Relaxed crystal structures

BaCa6O(PO4)4 (R-3m), relaxed in r2SCAN:
{"group": "R-3m", "cell": {"a": 7.091, "c": 25.034}, "sites": [["Ba", "3a", 0, 0, 0], ["Ca", "18h", 0.1553, 0.8447, 0.4361], ["P", "6c", 0, 0, 0.1334], ["P", "6c", 0, 0, 0.317], ["O", "3b", 0, 0, 0.5], ["O", "6c", 0, 0, 0.1951], ["O", "6c", 0, 0, 0.3792], ["O", "18h", 0.1173, 0.8827, 0.7048], ["O", "18h", 0.1187, 0.8813, 0.1146]]}
